Relaxed crystal structures

Fe15Ir (Pm-3m), relaxed in r2SCAN:
{"group": "Pm-3m", "cell": {"a": 5.762}, "sites": [["Fe", "1a", 0, 0, 0], ["Fe", "3c", 0, 0.5, 0.5], ["Fe", "3d", 0.5, 0, 0], ["Fe", "8g", 0.2468, 0.2468, 0.2468], ["Ir", "1b", 0.5, 0.5, 0.5]]}

ReFe15 (Pm-3m), relaxed in r2SCAN:
{"group": "Pm-3m", "cell": {"a": 5.72}, "sites": [["Re", "1a", 0, 0, 0], ["Fe", "1b", 0.5, 0.5, 0.5], ["Fe", "3c", 0, 0.5, 0.5], ["Fe", "3d", 0.5, 0, 0], ["Fe", "8g", 0.2516, 0.2516, 0.2516]]}

Fe15Co (Pm-3m), relaxed in r2SCAN:
{"group": "Pm-3m", "cell": {"a": 5.709}, "sites": [["Fe", "1a", 0, 0, 0], ["Fe", "3c", 0, 0.5, 0.5], ["Fe", "3d", 0.5, 0, 0], ["Fe", "8g", 0.252, 0.252, 0.252], ["Co", "1b", 0.5, 0.5, 0.5]]}

Fe15Pt (Pm-3m), relaxed in r2SCAN:
{"group": "Pm-3m", "cell": {"a": 5.767}, "sites": [["Fe", "1a", 0, 0, 0], ["Fe", "3c", 0, 0.5, 0.5], ["Fe", "3d", 0.5, 0, 0], ["Fe", "8g", 0.2454, 0.2454, 0.2454], ["Pt", "1b", 0.5, 0.5, 0.5]]}

WFe15 (Pm-3m), relaxed in r2SCAN:
{"group": "Pm-3m", "cell": {"a": 5.738}, "sites": [["W", "1a", 0, 0, 0], ["Fe", "1b", 0.5, 0.5, 0.5], ["Fe", "3c", 0, 0.5, 0.5], ["Fe", "3d", 0.5, 0, 0], ["Fe", "8g", 0.2525, 0.2525, 0.2525]]}
